Relaxed structures from a DFT study of these cases:
- MoO2Cl2 adsorbed on a full inhibitor layer of butylamine (bound by BuNH2 → C4H11N*; 1.7 per nm²) on amorphous Si3N4 with 4.3 NH2 and 4.3 NH per nm²
- the reaction N-H* + MoO2Cl2 → N-MoO2Cl* + HCl at a full inhibitor layer of butylamine (bound by BuNH2 → C4H11N*; 1.7 per nm²) on amorphous Si3N4 with 4.3 NH2 and 4.3 NH per nm²
- the reaction [C4H11N]* + MoO2Cl2 → [C4H11N]·MoO2Cl2 at a full inhibitor layer of butylamine (bound by BuNH2 → C4H11N*; 1.7 per nm²) on amorphous Si3N4 with 4.3 NH2 and 4.3 NH per nm²
- MoO2Cl2 adsorbed on a full inhibitor layer of butylamine (bound by BuNH2 → C4H11N*; 1.7 per nm²), less one molecule per cell, on amorphous Si3N4 with 4.3 NH2 and 4.3 NH per nm²
- the reaction N-H* + MoO2Cl2 → N-MoO2Cl* + HCl at a full inhibitor layer of butylamine (bound by BuNH2 → C4H11N*; 1.7 per nm²), less one molecule per cell, on amorphous Si3N4 with 4.3 NH2 and 4.3 NH per nm²
- the reaction [C4H11N]* + MoO2Cl2 → [C4H11N]·MoO2Cl2 at a full inhibitor layer of butylamine (bound by BuNH2 → C4H11N*; 1.7 per nm²), less one molecule per cell, on amorphous Si3N4 with 4.3 NH2 and 4.3 NH per nm²

They can include metastable forms and reference structures, such as a clean host or a free molecule. Learned potentials proposed many of the starting structures, and made any amorphous part.

A slab (H28N46Si31), relaxed in r2SCAN+rVV10 with the first 39 atoms held:
105
Lattice="10.7284 0 0 0.5929 10.8538 0 0 0 25" pbc="T T F"
H 2.188 4.547 6
H 5.754 2.33 6.18
H 10.494 4.261 6.169
H 3.997 7.335 6.398
H 6.981 8.052 6.418
H 3.483 2.948 6.589
H 6.258 10.457 6.727
H 5.228 4.859 6.786
Si 1.007 4.577 6.898
H 1.956 8.568 7.009
H 10.335 1.802 7.179
N 3.734 6.919 7.282
Si 5.192 1.868 7.478
N 3.711 2.662 7.536
N 8.811 6.255 7.483
H 2.967 10.382 7.474
N 5.474 0.144 7.553
H 8.732 0.884 7.606
H 11.187 8.916 7.608
N 0.959 6.191 7.706
Si 7.428 7.49 7.714
N 8.138 0.096 7.828
Si 4.791 5.75 7.882
Si 2.231 7.385 7.867
N 10.335 8.554 8.019
N 1.193 3.546 8.275
Si 10.277 6.88 8.401
N 3.258 10.443 8.433
Si 10.619 2.415 8.501
N 6.178 6.616 8.522
Si 6.697 0.455 8.707
N 6.376 2.136 8.839
Si 2.889 3.427 8.774
Si 9.291 9.658 8.783
Si 8.696 4.95 8.914
N 7.897 8.588 8.904
N 9.094 3.269 8.985
N 3.942 4.813 9.137
N 2.371 7.853 9.543
Si 2.205 0.774 9.621
N 0.483 1.079 9.579
Si 3.51 9.249 9.631
Si 7.537 2.994 9.781
N 9.812 5.95 9.786
N 7.291 4.714 9.936
N 3.046 2.24 10.012
N 5.032 8.667 10.045
Si 6.715 8.971 10.106
Si 6.456 6.213 10.223
N 7.023 10.662 10.285
N 9.585 10.411 10.411
Si 3.95 5.055 10.835
N 3.306 10.517 10.826
Si 10.517 0.113 10.956
Si 1.964 7.046 11.118
N 8.093 2.134 11.18
N 5.04 6.256 11.224
N 7.071 7.632 11.176
Si 7.722 0.377 11.292
N 2.327 5.317 11.297
Si 10.028 5.663 11.447
N 4.635 3.715 11.623
Si 4.749 7.91 11.639
Si 3.598 2.405 11.651
N 10.566 4.033 11.777
N 11.102 6.955 11.816
N 0.873 9.541 11.774
N 3.064 7.97 12.147
Si 9.52 2.663 12.162
N 10.522 1.245 12.292
Si 4.191 10.577 12.312
N 4.521 1.142 12.376
Si 1.471 4.23 12.411
H 5.127 3.983 12.465
N 8.674 5.83 12.473
N 2.197 2.648 12.626
Si 7.839 7.286 12.688
Si 10.632 8.388 12.653
N 5.191 9.222 12.726
H 6.162 9.525 12.796
N 7.24 0.243 12.924
Si 2.107 9.244 12.948
H 8.403 5.017 13.016
N 9.001 8.492 13.021
Si 6.015 1.288 13.135
Si 1.247 1.338 13.279
H 8.663 9.404 13.341
N 2.848 10.734 13.396
N 8.853 3.034 13.733
N 1.568 4.94 13.972
N 6.716 7.035 13.965
N 0.956 8.605 14.03
H 8.536 2.157 14.14
H 1.295 5.908 14.06
H 6.008 7.729 14.162
N 5.963 2.504 14.279
H 9.59 3.377 14.343
H 5.095 2.962 14.511
H 6.791 3.031 14.523
H 1.227 4.387 14.746
H 7.127 6.714 14.831
H 1.093 7.979 14.805
N 0.738 1.829 14.858
H 10.742 1.239 15.251
H 1.498 1.863 15.527

A molecule (C4Cl2H11MoNO2), relaxed in r2SCAN+rVV10:
21
C4Cl2H11MoNO2
C 2.197 -2.556 1.075
C 1.712 -1.118 0.959
C 0.43 -1 0.142
C -0.044 0.439 0.029
N -1.29 0.578 -0.755
H 1.446 -3.186 1.557
H 2.403 -2.982 0.091
H 3.113 -2.62 1.664
H 1.541 -0.702 1.957
H 2.489 -0.5 0.498
H -0.355 -1.611 0.604
H 0.596 -1.412 -0.86
H -0.237 0.868 1.014
H 0.709 1.063 -0.454
H -2.035 0.026 -0.339
H -1.163 0.207 -1.693
Mo -2.078 2.717 -0.978
O -2.017 2.714 0.709
O -0.538 3.016 -1.603
Cl -3.228 4.633 -1.463
Cl -3.65 1.427 -2.153

A slab (C4H39N47Si31), relaxed in r2SCAN+rVV10 with the first 39 atoms held:
121
Lattice="10.7284 0 0 0.5929 10.8538 0 0 0 25" pbc="T T F"
H 2.188 4.547 6
H 5.754 2.33 6.18
H 10.494 4.261 6.169
H 3.997 7.335 6.398
H 6.981 8.052 6.418
H 3.483 2.948 6.589
H 6.258 10.457 6.727
H 5.228 4.859 6.786
Si 1.007 4.577 6.898
H 1.956 8.568 7.009
H 10.335 1.802 7.179
N 3.734 6.919 7.282
Si 5.192 1.868 7.478
N 3.711 2.662 7.536
N 8.811 6.255 7.483
H 2.967 10.382 7.474
N 5.474 0.144 7.553
H 8.732 0.884 7.606
H 11.187 8.916 7.608
N 0.959 6.191 7.706
Si 7.428 7.49 7.714
N 8.138 0.096 7.828
Si 4.791 5.75 7.882
Si 2.231 7.385 7.867
N 10.335 8.554 8.019
N 1.193 3.546 8.275
Si 10.277 6.88 8.401
N 3.258 10.443 8.433
Si 10.619 2.415 8.501
N 6.178 6.616 8.522
Si 6.697 0.455 8.707
N 6.376 2.136 8.839
Si 2.889 3.427 8.774
Si 9.291 9.658 8.783
Si 8.696 4.95 8.914
N 7.897 8.588 8.904
N 9.094 3.269 8.985
N 3.942 4.813 9.137
N 2.371 7.853 9.543
Si 2.193 0.776 9.61
N 0.476 1.083 9.58
Si 3.5 9.246 9.626
Si 7.551 2.988 9.773
N 9.813 5.952 9.773
N 7.278 4.705 9.929
N 3.049 2.228 10.006
N 5.026 8.677 10.042
Si 6.715 8.97 10.112
Si 6.468 6.225 10.226
N 7.021 10.668 10.289
N 9.586 10.43 10.404
Si 3.946 5.058 10.848
N 3.266 10.513 10.819
Si 10.524 0.103 10.972
Si 1.943 7.043 11.129
N 8.087 2.137 11.199
N 5.049 6.256 11.228
N 7.066 7.638 11.179
Si 7.728 0.398 11.262
N 2.326 5.304 11.307
Si 10.025 5.668 11.427
Si 4.738 7.912 11.635
Si 3.61 2.387 11.655
H 5.575 3.656 11.74
N 4.569 3.753 11.736
N 10.558 4.027 11.719
N 11.093 6.949 11.836
N 0.84 9.525 11.793
N 3.052 7.955 12.146
Si 9.544 2.656 12.162
N 10.54 1.242 12.306
Si 4.165 10.575 12.276
N 4.527 1.123 12.379
Si 1.434 4.2 12.373
N 8.641 5.804 12.395
N 2.194 2.649 12.605
Si 7.897 7.318 12.691
Si 10.543 8.396 12.697
N 5.158 9.227 12.713
H 6.143 9.461 12.759
N 7.239 0.216 12.92
Si 2.076 9.211 12.949
H 8.392 5.025 12.989
N 8.95 8.538 13.087
Si 1.28 1.332 13.316
H 8.167 10.136 13.278
Si 5.89 1.124 13.42
N 2.846 10.699 13.404
N 8.982 3.091 13.76
H 6.001 6.379 13.764
H 5.435 3.349 13.879
H 7.085 3.074 13.993
N 1.269 4.796 14.003
H 0.944 5.756 14.05
N 6.736 7.048 13.96
N 6.153 2.661 14.071
N 0.944 8.582 14.05
H 9.652 3.703 14.218
H 8.862 2.275 14.352
H 2.122 4.723 14.546
H 4.902 10.657 14.741
H 7.156 6.809 14.85
H 1.101 7.907 14.781
N 0.999 1.76 14.948
H 6.789 9.208 14.904
N 5.226 0.212 14.961
H 0.751 2.721 15.141
H 7.953 0.13 15.302
H 5.05 0.973 15.618
H 0.518 1.114 15.555
C 6.656 10.013 15.628
H 8.889 8.61 15.971
C 7.986 10.539 16.13
H 10.778 10.112 16.187
H 6.066 9.608 16.455
C 8.818 9.405 16.721
H 7.238 0.473 16.878
C 10.222 9.858 17.093
H 8.305 8.99 17.597
H 10.776 9.066 17.6
H 10.201 10.728 17.757

A slab (C4ClH38MoN47O2Si31), relaxed in r2SCAN+rVV10 with the first 39 atoms held:
124
Lattice="10.7284 0 0 0.5929 10.8538 0 0 0 25" pbc="T T F"
H 2.188 4.547 6
H 5.754 2.33 6.18
H 10.494 4.261 6.169
H 3.997 7.335 6.398
H 6.981 8.052 6.418
H 3.483 2.948 6.589
H 6.258 10.457 6.727
H 5.228 4.859 6.786
Si 1.007 4.577 6.898
H 1.956 8.568 7.009
H 10.335 1.802 7.179
N 3.734 6.919 7.282
Si 5.192 1.868 7.478
N 3.711 2.662 7.536
N 8.811 6.255 7.483
H 2.967 10.382 7.474
N 5.474 0.144 7.553
H 8.732 0.884 7.606
H 11.187 8.916 7.608
N 0.959 6.191 7.706
Si 7.428 7.49 7.714
N 8.138 0.096 7.828
Si 4.791 5.75 7.882
Si 2.231 7.385 7.867
N 10.335 8.554 8.019
N 1.193 3.546 8.275
Si 10.277 6.88 8.401
N 3.258 10.443 8.433
Si 10.619 2.415 8.501
N 6.178 6.616 8.522
Si 6.697 0.455 8.707
N 6.376 2.136 8.839
Si 2.889 3.427 8.774
Si 9.291 9.658 8.783
Si 8.696 4.95 8.914
N 7.897 8.588 8.904
N 9.094 3.269 8.985
N 3.942 4.813 9.137
N 2.371 7.853 9.543
Si 2.204 0.777 9.612
N 0.486 1.084 9.583
Si 3.503 9.244 9.629
Si 7.537 2.995 9.79
N 9.824 5.949 9.771
N 3.07 2.228 10.001
N 7.299 4.72 9.955
N 5.028 8.671 10.05
Si 6.718 8.967 10.117
Si 6.459 6.228 10.229
N 7.021 10.666 10.286
N 9.587 10.431 10.401
Si 3.965 5.042 10.84
N 3.279 10.517 10.823
Si 10.525 0.093 10.962
Si 1.95 7.045 11.133
N 8.091 2.139 11.205
N 5.047 6.248 11.248
N 7.061 7.634 11.189
Si 7.725 0.397 11.262
N 2.342 5.307 11.304
Si 10.039 5.673 11.426
Si 3.682 2.365 11.627
N 4.675 3.705 11.609
Si 4.741 7.908 11.644
N 10.569 4.015 11.69
N 0.847 9.526 11.795
N 11.106 6.939 11.852
N 3.055 7.964 12.14
Si 9.548 2.657 12.169
N 10.546 1.243 12.297
Si 1.45 4.182 12.318
Si 4.18 10.576 12.284
N 4.56 1.103 12.385
H 5.104 3.945 12.494
H 8.065 5.021 12.473
N 8.69 5.814 12.456
N 2.244 2.633 12.578
Si 7.904 7.332 12.708
Si 10.562 8.39 12.712
N 5.15 9.218 12.728
H 6.137 9.432 12.815
N 7.248 0.209 12.91
Si 2.083 9.213 12.953
N 8.973 8.536 13.085
Si 1.293 1.32 13.236
H 8.2 10.152 13.292
N 2.843 10.717 13.405
Si 5.903 1.097 13.466
H 6.85 3.249 13.703
N 9.123 3.052 13.794
H 5.92 6.536 13.847
H 9.08 4.03 14.048
N 1.399 4.628 13.989
N 6.746 7.105 13.966
N 0.964 8.581 14.057
N 6.229 2.605 14.165
H 8.441 2.506 14.302
H 0.861 5.433 14.297
H 5.49 3.092 14.661
H 5.116 10.388 14.652
H 1.145 7.888 14.767
N 0.907 1.935 14.865
H 10.685 2.329 14.853
H 7.128 6.937 14.886
N 5.28 0.157 14.955
H 7.065 9.303 15.087
Cl 4.168 5.183 15.235
H 8.055 0.354 15.28
Mo 2.402 3.577 15.323
O 3.52 2.242 15.366
H 4.808 0.869 15.534
H 0.975 1.222 15.585
C 6.835 10.154 15.731
H 10.909 10.454 16.12
C 8.109 10.85 16.162
H 9.053 8.933 16.342
H 6.29 9.772 16.598
H 7.294 0.87 16.784
O 1.761 3.878 16.848
C 9.004 9.867 16.913
C 10.418 10.401 17.095
H 9.822 0.54 17.553
H 11.016 9.742 17.727
H 8.556 9.627 17.883
